Relaxed structures from a DFT study of interstitial O in amorphous In2O3

They can include metastable forms and reference structures, such as a clean host or a free molecule. Learned potentials proposed many of the starting structures, and made any amorphous part.

A periodic cell (72 In and 109 O atoms), relaxed in r2SCAN:
181
Lattice="13.5484 0 0 0 13.5484 0 0 0 13.5484" pbc="T T T"
In 0.535 2.736 0.12
O 5.33 4.786 0.109
In 9.39 6.357 0.166
O 10.906 10.879 0.253
In 3.767 11.347 0.343
In 12.838 6.698 0.606
In 11.161 3.701 0.753
O 9.862 8.255 0.823
O 0.666 11.457 0.767
O 1.137 0.979 1.042
O 12.822 8.776 0.96
O 2.689 9.589 1.116
O 2.985 6.412 1.213
In 12.277 12.135 1.152
In 4.292 8.139 1.338
In 9.179 10.266 1.344
O 5.577 10.925 1.265
O 4.411 2.366 1.533
O 7.102 2.999 1.547
O 11.161 5.718 1.452
In 9.285 0.59 1.641
In 3.634 4.396 1.592
O 8.195 12.359 1.612
O 6.199 7.259 1.662
In 3.078 0.755 1.804
In 6.646 5.126 1.752
O 12.905 3.148 1.957
O 8.62 5.526 1.976
O 10.201 2.502 2.103
O 0.402 6.135 2.234
O 3.006 12.213 2.219
O 11.238 13.51 2.347
In 1.559 10.791 2.676
In 12.209 9.185 2.927
O 7.766 9.916 2.938
In 6.09 1.867 3
In 6.552 11.77 2.957
O 5.318 13.501 2.978
O 2.238 3.929 3.088
O 5.086 4.901 3.097
O 12.994 11.246 3.066
In 1.809 7.242 3.169
O 10.45 10.237 3.166
In 11.977 1.756 3.339
In 10.132 6.316 3.267
In 7.028 8.058 3.336
In 0.273 4.486 3.429
O 3.625 8.138 3.376
O 8.151 1.21 3.452
O 0.696 8.985 3.629
In 9.04 3.161 3.724
O 2.688 0.899 3.9
O 11.736 7.429 3.965
O 8.687 7.359 4.331
In 3.711 12.615 4.265
O 5.209 10.972 4.39
O 7.286 4.035 4.527
O 10.289 4.664 4.495
In 3.101 2.835 4.592
O 2.502 10.842 4.629
In 12.14 12.243 4.644
O 13.047 0.521 4.654
O 5.101 2.471 4.734
In 9.091 10.525 4.684
O 7.706 12.094 4.706
O 12.908 3.22 4.751
O 10.365 1.898 4.978
In 5.635 5.425 5.048
O 0.968 6.229 4.953
O 5.832 7.556 4.967
In 4.298 9.189 5.066
In 8.966 0.269 5.312
O 10.302 12.161 5.5
In 0.987 9.764 5.631
O 7.551 3.127 5.686
In 12.49 7.003 5.831
In 11.275 3.663 6.047
O 3.885 4.764 6.009
O 13.501 11.525 6.06
In 0.256 1.619 6.192
O 1.863 2.855 6.23
O 8.055 9.586 6.193
In 6.134 11.65 6.204
O 4.502 13.096 6.217
O 2.55 8.435 6.277
In 2.549 6.333 6.383
In 8.335 7.49 6.372
O 7.274 0.277 6.509
In 5.753 1.636 6.462
O 12.896 8.857 6.601
O 6.954 5.778 6.779
O 5.019 9.815 6.942
O 10.394 7.449 7.011
O 12.343 5.352 7.079
O 12.487 2.591 7.556
In 7.869 4.057 7.618
O 9.919 3.981 7.702
O 1.145 0.36 7.785
O 4.172 1.742 7.838
In 3.016 3.46 7.857
In 3.308 13.362 7.894
O 9.733 0.573 8.027
O 1.817 5.283 7.999
In 0.42 11.91 8.004
In 11.369 9.232 8.098
O 2.39 11.197 8.133
O 6.887 2.33 8.18
O 4.07 6.973 8.187
In 3.433 9.119 8.185
O 6.775 11.794 8.154
In 7.659 9.964 8.289
O 7.721 7.852 8.408
In 7.568 0.168 8.612
In 0.026 4.38 8.649
In 10.827 5.993 8.562
O 9.708 10.479 8.573
In 6.052 6.518 8.653
In 10.777 2.309 8.926
O 12.245 11.148 8.858
In 10.441 12.436 8.967
O 12.033 7.644 9.255
O 1.442 2.919 9.396
O 6.936 4.728 9.467
O 1.768 8.196 9.479
O 3.984 4.031 9.626
O 11.755 4.268 9.718
In 2.669 6.31 9.717
In 0.609 1.048 9.854
O 12.061 0.918 9.975
In 5.785 2.903 9.956
O 9.394 6.019 10.026
O 4.112 9.869 9.977
O 3.477 13.247 9.97
O 6.326 0.825 10.218
O 0.78 12.453 10.179
In 2.726 11.335 10.307
O 8.501 12.843 10.337
O 7.42 9.777 10.41
O 0.583 5.615 10.484
O 9.482 2.431 10.568
O 6.072 7.415 10.567
In 8.315 7.722 10.645
In 0.011 7.744 10.662
In 8.612 4.416 11.127
In 12.69 11.548 11.074
O 10.777 12.19 11.058
In 2.753 3.165 11.238
In 9.032 10.935 11.246
O 9.896 9.009 11.253
In 5.573 9.534 11.351
In 4.813 0.093 11.555
In 8.084 1.083 11.564
In 12.147 4.913 11.625
O 3.51 5.828 11.55
O 4.529 2.232 11.719
O 13.035 9.646 11.713
O 1.335 1.556 11.781
O 7.136 3.08 11.783
In 11.288 0.846 11.957
O 5.21 11.538 12.111
O 7.8 6.256 12.319
In 5.51 6.378 12.286
O 11.873 6.974 12.252
O 2.2 11.145 12.282
O 10.173 4.651 12.641
O 1.027 7.63 12.623
O 12.146 2.642 12.716
O 12.78 13.049 12.71
In 11.234 8.983 12.848
O 4.891 8.306 12.895
O 6.508 0.511 13.004
In 1.973 5.851 12.953
O 8.096 10.544 13.047
In 1.364 13.195 12.954
O 9.549 0.789 13.096
O 13.521 4.876 13.224
O 2.41 3.779 13.306
In 1.022 9.603 13.291
O 3.481 13.413 13.307
In 5.823 2.628 13.404
In 6.802 12.043 13.511

A periodic cell (72 In and 109 O atoms), relaxed in HSE06:
181
Lattice="13.5484 0 0 0 13.5484 0 0 0 13.5484" pbc="T T T"
In 0.536 2.735 0.121
O 5.335 4.8 0.099
In 9.392 6.353 0.172
O 10.924 10.857 0.291
In 3.778 11.34 0.341
In 12.84 6.679 0.626
In 11.169 3.698 0.76
O 9.851 8.255 0.795
O 0.665 11.429 0.785
O 1.177 0.989 1.011
O 12.828 8.746 0.979
O 2.705 9.59 1.094
O 2.968 6.371 1.173
In 12.288 12.118 1.166
In 4.251 8.088 1.324
O 5.588 10.987 1.261
In 9.181 10.258 1.351
O 4.398 2.363 1.512
O 11.152 5.708 1.462
In 9.302 0.596 1.625
O 7.071 3.01 1.552
In 3.633 4.39 1.592
O 8.204 12.379 1.632
O 6.161 7.264 1.695
In 3.095 0.736 1.793
In 6.631 5.138 1.751
O 12.907 3.131 1.967
O 8.596 5.562 1.966
O 10.182 2.519 2.103
O 2.999 12.201 2.213
O 11.263 0.002 2.287
O 0.394 6.109 2.259
In 1.553 10.782 2.669
In 12.191 9.177 2.928
O 7.758 9.919 2.936
In 6.075 1.862 2.986
In 6.551 11.776 2.964
O 5.318 13.5 2.977
O 2.252 3.903 3.097
O 5.085 4.896 3.093
O 12.975 11.247 3.083
In 1.757 7.237 3.203
O 10.424 10.183 3.17
In 10.114 6.301 3.278
In 7.023 8.066 3.34
O 8.142 1.217 3.437
In 11.953 1.761 3.352
In 0.29 4.446 3.428
O 3.562 8.126 3.355
O 0.667 8.989 3.631
In 9.022 3.154 3.733
O 2.701 0.873 3.882
O 11.713 7.421 3.975
O 8.652 7.321 4.338
In 3.714 12.596 4.252
O 5.192 10.948 4.367
O 10.265 4.653 4.499
In 3.101 2.79 4.593
O 7.284 4.047 4.554
O 2.479 10.832 4.614
O 13.023 0.544 4.686
O 5.097 2.446 4.722
In 9.077 10.542 4.673
O 7.664 12.082 4.737
In 12.174 12.25 4.676
O 12.876 3.235 4.754
O 5.781 7.562 4.924
O 10.342 1.899 4.971
In 5.628 5.444 5.041
O 0.96 6.228 4.974
In 4.262 9.175 5.036
In 8.938 0.266 5.272
O 10.291 12.189 5.407
In 0.98 9.747 5.626
O 7.533 3.165 5.691
In 12.475 6.993 5.831
O 3.897 4.791 6.021
In 11.249 3.67 6.056
O 13.497 11.494 6.083
In 0.233 1.652 6.212
O 1.849 2.871 6.21
O 8.1 9.573 6.193
In 6.091 11.598 6.208
O 4.495 13.044 6.212
O 2.538 8.42 6.28
In 2.542 6.323 6.39
In 8.369 7.489 6.381
O 7.307 0.331 6.524
In 5.769 1.652 6.456
O 12.901 8.835 6.598
O 6.963 5.809 6.781
O 4.968 9.813 6.905
O 10.408 7.442 7.026
O 12.339 5.356 7.092
O 12.456 2.6 7.561
In 7.851 4.074 7.625
O 4.119 1.726 7.728
O 9.902 3.99 7.707
O 1.129 0.363 7.781
In 2.996 3.444 7.862
In 3.304 13.354 7.878
O 1.833 5.278 8.014
In 0.435 11.915 8.01
O 9.756 0.562 8.081
In 11.411 9.231 8.101
O 2.392 11.21 8.149
O 6.836 11.782 8.107
O 6.838 2.369 8.178
O 4.084 6.989 8.219
In 3.43 9.122 8.183
In 7.741 9.977 8.293
O 7.737 7.875 8.408
O 9.768 10.483 8.546
In 7.59 0.162 8.605
In 10.831 6.004 8.575
In 0.026 4.403 8.668
In 6.071 6.554 8.654
In 10.762 2.321 8.943
O 12.272 11.158 8.868
In 10.453 12.432 9.011
O 12.037 7.655 9.274
O 1.406 2.913 9.383
O 6.923 4.755 9.465
O 1.757 8.207 9.468
O 3.965 3.929 9.651
O 11.764 4.295 9.733
In 2.662 6.34 9.714
In 0.576 1.051 9.842
O 3.54 13.227 9.944
O 12.043 0.952 10.02
In 5.81 2.915 9.979
O 9.397 6.037 10.029
O 4.103 9.864 9.98
O 6.365 0.832 10.208
O 0.788 12.468 10.175
In 2.746 11.352 10.312
O 8.527 12.837 10.34
O 7.437 9.796 10.411
O 9.417 2.49 10.517
O 0.589 5.642 10.486
O 6.107 7.433 10.575
In 8.327 7.736 10.655
In 0.023 7.758 10.668
In 8.606 4.442 11.129
In 12.721 11.535 11.069
O 10.806 12.162 11.078
In 2.759 3.08 11.233
O 9.891 9.022 11.276
In 5.579 9.538 11.336
In 9.038 10.943 11.274
In 4.854 0.078 11.545
In 8.106 1.105 11.548
O 3.529 5.884 11.522
In 12.135 4.953 11.631
O 4.55 2.197 11.734
O 13.039 9.646 11.728
O 1.337 1.522 11.754
O 7.134 3.099 11.787
In 11.334 0.81 12.007
O 5.23 11.534 12.11
O 7.817 6.262 12.319
In 5.515 6.397 12.28
O 11.886 6.984 12.275
O 2.188 11.151 12.274
O 10.187 4.654 12.645
O 1.04 7.629 12.618
O 12.811 13.013 12.718
O 12.152 2.609 12.761
In 1.977 5.839 12.901
O 4.928 8.317 12.905
In 11.239 8.98 12.859
O 6.54 0.515 12.983
In 1.384 13.188 12.951
O 9.565 0.801 13.076
O 8.119 10.59 13.069
O 13.51 4.876 13.218
O 2.394 3.775 13.253
In 1.028 9.594 13.295
O 3.495 13.39 13.297
In 5.828 2.637 13.401
In 6.814 12.067 13.524

A periodic cell (72 In and 108 O atoms), relaxed in r2SCAN:
180
Lattice="13.5484 0 0 0 13.5484 0 0 0 13.5484" pbc="T T T"
In 0.485 2.749 0.092
O 5.325 4.761 0.082
In 9.486 6.437 0.201
O 10.884 10.95 0.233
In 3.753 11.346 0.297
In 12.792 6.654 0.658
O 0.632 11.488 0.716
In 11.102 3.63 0.838
O 1.098 0.981 0.994
O 9.876 8.347 0.958
O 12.809 8.761 0.992
O 2.936 6.405 1.145
O 2.636 9.597 1.141
In 12.258 12.217 1.133
O 5.553 10.96 1.244
In 4.233 8.154 1.321
In 9.185 10.353 1.4
O 4.397 2.341 1.49
O 7.133 2.95 1.526
O 6.087 7.192 1.531
In 3.645 4.423 1.553
O 11.095 5.647 1.557
In 9.225 0.647 1.706
In 6.675 5.064 1.684
O 8.139 12.403 1.662
In 3.03 0.758 1.762
O 12.879 3.103 1.975
O 8.457 5.98 2.133
O 0.384 6.071 2.234
O 3.006 12.227 2.169
O 10.119 2.551 2.268
O 11.19 13.544 2.367
In 1.509 10.868 2.666
In 12.181 9.227 2.943
In 6.059 1.842 2.987
O 2.263 3.894 3.034
O 7.745 9.893 2.959
O 12.953 11.288 3.017
In 6.5 11.702 2.986
O 5.327 13.456 3.017
O 5.193 4.691 3.086
In 1.751 7.249 3.132
In 7.306 7.845 3.063
O 10.458 10.357 3.253
In 11.92 1.748 3.413
In 0.302 4.417 3.43
In 10.206 6.337 3.369
O 3.599 8.058 3.363
O 8.096 1.203 3.551
O 0.7 9.019 3.615
O 2.729 0.919 3.878
In 8.97 3.158 3.943
O 11.845 7.446 3.987
In 3.709 12.601 4.242
O 8.933 7.652 4.371
O 5.103 10.809 4.359
In 3.164 2.862 4.568
O 10.323 4.686 4.578
O 2.256 11.119 4.649
In 12.046 12.195 4.631
O 12.971 0.474 4.717
O 6.047 7.352 4.711
In 9.01 10.488 4.724
O 5.165 2.406 4.772
O 12.894 3.191 4.766
O 7.575 12.115 4.845
O 0.973 6.17 4.917
In 4.557 8.856 5.022
O 10.311 1.897 5.101
O 7.492 3.925 5.131
In 5.788 5.22 5.052
In 8.887 0.247 5.387
In 1.042 9.735 5.622
O 10.214 12.157 5.553
In 12.579 6.907 5.833
O 3.899 4.742 5.894
In 11.296 3.642 6.115
O 13.239 11.306 6.109
In 0.276 1.615 6.188
O 1.862 2.887 6.174
O 2.67 8.388 6.189
O 7.913 9.579 6.214
In 6.067 11.349 6.198
O 4.61 12.968 6.237
In 2.573 6.285 6.313
In 8.379 7.5 6.367
In 5.562 1.462 6.543
O 13.146 8.651 6.738
O 7.538 0.963 6.811
O 7.017 5.904 6.827
O 5.122 9.582 6.926
O 10.468 7.395 7.026
O 12.359 5.3 7.144
In 7.782 3.966 7.294
O 12.482 2.549 7.578
O 1.082 0.259 7.729
O 5.957 3.167 7.726
O 9.82 3.888 7.72
O 3.897 1.554 7.797
In 3.094 3.45 7.795
In 3.241 13.174 7.85
O 1.867 5.271 7.952
In 0.412 11.819 7.953
O 6.951 11.786 8.01
In 11.514 9.087 8.078
O 2.387 11.118 8.066
O 9.796 0.428 8.186
O 4.203 6.917 8.187
In 3.494 9.013 8.16
In 7.785 9.927 8.333
O 9.843 10.365 8.359
O 7.92 7.828 8.497
In 10.812 5.939 8.592
In 7.705 0.015 8.724
In 0.099 4.406 8.726
In 6.201 6.513 8.714
In 10.632 12.236 8.768
In 10.801 2.266 8.947
O 12.349 10.972 8.913
O 1.452 2.864 9.338
O 12.094 7.545 9.351
O 7.131 4.726 9.516
O 1.926 8.178 9.469
O 3.878 4.107 9.658
In 2.84 6.216 9.697
In 0.612 0.994 9.788
O 11.811 4.271 9.759
In 5.773 3.086 9.892
O 4.229 9.93 9.858
O 3.525 13.126 9.926
O 12.099 0.917 9.982
O 6.394 1.064 9.966
O 9.598 6.034 10.242
O 0.789 12.393 10.164
In 2.723 11.246 10.298
O 7.497 9.832 10.42
O 0.812 5.632 10.51
O 9.565 2.385 10.64
O 6.17 7.454 10.612
In 0.186 7.754 10.577
In 8.408 7.75 10.715
O 8.186 12.8 10.667
O 10.735 12.217 10.892
In 12.66 11.541 11.1
In 2.695 3.068 11.193
In 8.572 4.447 11.166
O 9.942 9.091 11.295
In 5.621 9.584 11.312
In 4.854 0.103 11.439
In 9.048 11.001 11.377
In 8.067 1.153 11.618
O 4.532 2.223 11.613
O 3.611 6.021 11.613
O 1.289 1.513 11.735
In 11.894 4.909 11.705
O 13.024 9.621 11.711
O 7.121 3.098 11.808
In 11.225 0.888 11.916
O 5.227 11.575 12.073
O 2.208 11.058 12.268
O 7.839 6.321 12.406
In 5.559 6.51 12.4
O 11.488 6.881 12.542
O 0.872 7.587 12.634
O 12.724 13.066 12.67
O 12.083 2.639 12.753
O 10.025 4.534 12.784
In 1.933 5.831 12.823
O 6.438 0.535 12.939
O 4.871 8.454 12.889
In 11.242 9.011 12.915
In 1.342 13.185 12.906
O 8.068 10.54 13.127
O 9.534 0.816 13.163
O 2.37 3.771 13.226
O 13.435 4.885 13.162
O 3.45 13.412 13.232
In 0.989 9.581 13.311
In 5.765 2.616 13.37
In 6.784 12.079 13.505

A periodic cell (72 In and 109 O atoms, charge -1, net moment 1 μB), relaxed in r2SCAN:
181
Lattice="13.5484 0 0 0 13.5484 0 0 0 13.5484" pbc="T T T"
In 0.464 2.811 0.095
O 5.358 4.776 0.157
In 9.493 6.515 0.178
O 10.871 10.987 0.253
In 3.772 11.416 0.289
In 12.76 6.685 0.719
O 0.63 11.558 0.657
O 1.003 0.989 0.946
In 11.038 3.638 0.873
O 9.959 8.432 0.951
O 12.836 8.802 0.99
O 2.858 6.469 1.098
O 2.644 9.668 1.096
In 12.266 12.273 1.111
In 9.084 10.353 1.167
O 5.607 11.087 1.219
In 4.199 8.171 1.304
O 4.375 2.331 1.493
O 7.11 2.896 1.483
In 3.562 4.451 1.467
O 8.191 12.385 1.533
O 11.081 5.645 1.578
O 5.997 7.141 1.563
In 9.209 0.683 1.733
In 2.924 0.835 1.74
In 6.653 4.989 1.926
O 12.85 3.127 1.958
O 8.448 6.184 1.996
O 3.009 12.304 2.148
O 11.169 0.024 2.33
O 0.387 6.089 2.255
O 10.109 2.593 2.354
In 1.521 10.902 2.627
O 7.866 9.841 2.829
O 2.171 3.751 2.903
In 6.086 1.816 2.97
In 7.282 7.807 3.017
In 12.215 9.251 2.973
O 12.991 11.344 2.969
In 6.652 11.726 2.964
O 4.843 4.762 3.091
In 1.785 7.264 3.12
O 5.471 13.435 3.179
In 11.925 1.746 3.383
In 0.304 4.421 3.422
In 10.13 6.291 3.368
O 3.614 8.134 3.359
O 8.139 1.157 3.565
O 0.713 9.023 3.591
O 2.868 0.978 3.862
O 7.421 4.599 3.914
O 11.818 7.403 3.921
O 10.783 10.454 3.914
In 8.897 3.175 4.043
In 3.77 12.593 4.197
O 8.95 7.747 4.347
O 5.291 10.875 4.377
In 3.273 2.968 4.476
O 2.422 11.003 4.555
O 12.942 0.453 4.683
O 12.876 3.209 4.748
O 10.232 4.748 4.731
O 6.062 7.391 4.738
In 8.963 10.139 4.696
In 11.999 12.121 4.703
O 5.33 2.562 4.793
O 7.877 11.965 4.794
O 1.021 6.18 4.902
In 5.743 5.244 4.972
In 4.606 8.97 5.007
O 10.427 1.886 5.151
In 8.876 0.295 5.553
In 1.104 9.73 5.582
In 12.574 6.907 5.776
O 3.913 4.744 5.928
O 8.333 2.48 6.005
O 13.444 11.375 6.017
In 0.279 1.626 6.132
O 1.897 2.874 6.066
O 10.457 12.482 6.124
In 11.331 3.676 6.15
O 2.705 8.412 6.181
O 7.832 9.407 6.21
In 6.184 11.561 6.235
O 4.499 12.964 6.21
In 2.606 6.323 6.318
In 8.367 7.34 6.318
In 5.579 1.423 6.494
O 13.104 8.685 6.637
O 7.067 5.667 6.731
O 7.138 0.119 6.761
O 5.131 9.699 6.907
O 10.46 7.338 7.003
O 12.432 5.327 7.14
In 7.929 3.914 7.538
O 12.493 2.528 7.573
O 1.081 0.297 7.706
In 3.043 3.45 7.743
O 3.93 1.602 7.774
O 6.201 2.905 7.813
In 3.218 13.229 7.838
O 9.972 3.986 7.862
O 1.884 5.295 7.941
In 0.422 11.837 7.927
In 11.485 9.07 8.007
O 4.233 6.929 8.123
In 3.542 9.07 8.127
O 2.396 11.143 8.08
O 6.8 11.564 8.241
O 9.526 0.511 8.322
In 7.696 9.742 8.272
O 9.755 10.258 8.297
In 10.522 12.212 8.283
O 7.897 7.646 8.448
In 10.859 5.939 8.612
In 0.128 4.457 8.747
In 6.178 6.421 8.689
O 12.279 11.001 8.729
In 7.547 13.378 8.877
In 10.776 2.241 8.954
O 1.471 2.892 9.311
O 12.122 7.575 9.32
O 1.955 8.18 9.384
O 7.157 4.693 9.509
O 3.923 4.129 9.576
In 2.901 6.244 9.677
In 0.602 1.024 9.755
O 11.888 4.314 9.81
In 5.755 3.043 9.905
O 4.2 9.904 9.893
O 3.461 13.188 9.924
O 12.103 0.997 10.007
O 6.326 1.015 10.051
O 0.722 12.412 10.119
O 9.639 6.013 10.274
In 2.723 11.276 10.275
O 7.491 9.695 10.371
O 0.904 5.677 10.518
In 0.227 7.819 10.512
O 10.58 12.233 10.545
O 6.126 7.372 10.589
O 9.583 2.398 10.704
In 8.396 7.699 10.704
In 12.488 11.621 10.922
O 7.946 12.732 10.942
In 2.677 3.133 11.16
In 8.575 4.454 11.211
In 9.035 10.952 11.203
O 9.946 9.058 11.292
In 5.626 9.574 11.312
In 4.787 0.143 11.467
O 4.492 2.28 11.612
O 3.631 5.984 11.612
O 12.992 9.736 11.64
In 8.04 1.175 11.67
O 1.26 1.56 11.703
In 11.862 4.94 11.748
O 7.09 3.119 11.786
In 11.198 1.013 11.911
O 5.161 11.584 12.044
O 2.208 11.119 12.234
O 7.852 6.354 12.378
In 5.583 6.49 12.448
O 0.882 7.697 12.544
O 11.475 6.912 12.584
O 12.62 13.076 12.586
In 1.886 5.899 12.75
O 12.07 2.739 12.759
O 9.999 4.567 12.82
In 1.281 13.206 12.827
O 4.907 8.449 12.895
In 11.295 9.061 12.879
O 6.376 0.588 12.974
O 7.982 10.482 12.96
O 9.536 0.922 13.196
O 2.336 3.815 13.194
O 13.445 4.972 13.163
In 0.98 9.667 13.25
O 3.386 13.465 13.207
In 5.734 2.657 13.38
In 6.807 12.115 13.358

A periodic cell (72 In and 109 O atoms, charge -1, net moment 1 μB), relaxed in HSE06:
181
Lattice="13.5484 0 0 0 13.5484 0 0 0 13.5484" pbc="T T T"
In 0.466 2.849 0.112
O 5.365 4.784 0.154
In 9.476 6.507 0.198
O 10.86 10.962 0.293
In 3.762 11.419 0.287
In 12.751 6.678 0.745
O 0.617 11.565 0.66
O 1.034 1.027 0.908
In 11.037 3.649 0.896
O 9.909 8.43 0.922
O 12.816 8.783 1.013
O 2.853 6.454 1.085
O 2.643 9.677 1.075
In 9.049 10.341 1.142
In 12.252 12.253 1.113
O 5.595 11.129 1.229
In 4.183 8.15 1.294
O 4.363 2.333 1.468
O 7.077 2.897 1.488
In 3.568 4.45 1.466
O 8.189 12.386 1.541
O 11.07 5.646 1.595
O 5.993 7.151 1.578
In 9.216 0.676 1.724
In 2.931 0.829 1.721
In 6.644 4.985 1.933
O 12.846 3.126 1.969
O 8.44 6.167 2.016
O 2.995 12.306 2.138
O 11.179 0.048 2.285
O 10.098 2.59 2.343
O 0.38 6.079 2.276
In 1.513 10.906 2.619
O 7.878 9.832 2.83
O 2.185 3.768 2.921
In 6.074 1.813 2.969
In 7.277 7.801 3.026
In 12.219 9.236 3.005
O 12.977 11.332 2.971
In 6.655 11.732 2.972
O 4.846 4.776 3.076
In 1.77 7.256 3.131
O 5.475 13.434 3.186
O 3.582 8.146 3.34
In 11.904 1.736 3.402
In 0.309 4.399 3.424
In 10.127 6.276 3.389
O 8.132 1.154 3.552
O 0.713 9.02 3.589
O 2.87 0.968 3.832
O 7.389 4.55 3.922
O 11.814 7.381 3.945
In 8.892 3.163 4.034
O 10.826 10.4 4.028
In 3.767 12.595 4.185
O 8.934 7.712 4.354
O 5.291 10.881 4.371
In 3.252 2.936 4.485
O 2.419 11 4.531
O 12.944 0.444 4.675
O 12.859 3.212 4.747
O 10.216 4.735 4.742
O 6.014 7.395 4.702
In 8.959 10.125 4.694
In 12.034 12.1 4.739
O 5.295 2.529 4.786
O 7.878 11.943 4.8
O 1.029 6.177 4.911
In 5.732 5.267 4.958
In 4.59 8.979 4.984
O 10.382 1.895 5.119
In 8.875 0.278 5.532
In 1.121 9.715 5.569
In 12.588 6.871 5.787
O 3.915 4.753 5.921
O 8.335 2.486 6.022
O 13.484 11.357 6.032
In 0.242 1.62 6.137
O 1.881 2.847 6.067
O 10.476 12.51 6.117
In 11.309 3.653 6.157
O 2.713 8.4 6.183
O 7.855 9.364 6.21
In 6.163 11.566 6.231
O 4.484 12.967 6.212
In 2.612 6.319 6.309
In 8.425 7.327 6.344
In 5.575 1.431 6.498
O 13.124 8.654 6.614
O 7.133 0.132 6.738
O 7.088 5.689 6.726
O 5.094 9.725 6.872
O 10.491 7.299 7.025
O 12.451 5.293 7.158
O 12.381 2.416 7.529
In 7.927 3.948 7.558
O 1.078 0.304 7.713
O 3.922 1.618 7.756
O 6.243 2.881 7.821
In 2.997 3.438 7.753
In 3.216 13.248 7.843
O 9.964 3.976 7.884
O 1.918 5.314 7.945
In 0.447 11.841 7.936
In 11.543 9.049 7.993
In 3.561 9.08 8.128
O 2.41 11.165 8.106
O 4.276 6.948 8.155
O 9.813 10.212 8.216
O 6.875 11.553 8.188
O 9.521 0.458 8.327
In 7.764 9.74 8.261
In 10.527 12.169 8.258
O 7.924 7.651 8.461
In 10.875 5.925 8.636
In 6.21 6.45 8.702
O 12.308 10.993 8.704
In 0.166 4.568 8.82
In 10.729 2.175 8.929
In 7.54 13.379 8.859
O 1.417 2.917 9.302
O 12.165 7.572 9.324
O 1.977 8.185 9.366
O 7.13 4.702 9.513
O 3.896 4.086 9.592
In 0.555 1.043 9.739
In 2.946 6.266 9.682
O 11.929 4.385 9.842
In 5.749 3.034 9.894
O 4.2 9.902 9.905
O 3.506 13.176 9.911
O 6.323 1.012 10.038
O 12.075 1.025 10.048
O 0.709 12.434 10.112
O 9.624 6.008 10.272
In 2.746 11.293 10.282
O 7.496 9.708 10.353
O 0.966 5.725 10.524
In 0.266 7.849 10.508
O 10.584 12.149 10.491
O 6.162 7.387 10.608
O 9.575 2.411 10.69
In 8.403 7.702 10.72
In 12.492 11.626 10.912
O 7.974 12.755 10.905
In 2.675 3.093 11.157
In 8.569 4.456 11.216
In 9.018 10.961 11.203
O 9.916 9.062 11.326
In 5.636 9.58 11.308
In 4.796 0.144 11.468
O 4.497 2.271 11.616
O 3.655 6.032 11.612
In 8.046 1.175 11.651
O 1.265 1.541 11.664
O 12.972 9.751 11.66
O 7.093 3.113 11.773
In 11.837 4.962 11.78
In 11.217 1.056 11.95
O 5.161 11.585 12.051
O 2.183 11.134 12.221
O 7.86 6.345 12.385
In 5.598 6.503 12.454
O 0.908 7.728 12.526
O 11.461 6.912 12.621
O 12.604 13.074 12.586
In 1.9 5.921 12.729
O 12.079 2.768 12.79
O 9.995 4.564 12.835
In 1.271 13.218 12.821
O 4.949 8.46 12.91
In 11.281 9.054 12.891
O 6.386 0.592 12.956
O 7.963 10.53 12.95
O 9.535 0.926 13.183
O 2.321 3.832 13.16
O 13.449 5.006 13.157
In 0.967 9.683 13.25
O 3.379 13.452 13.196
In 5.74 2.667 13.372
In 6.784 12.137 13.382
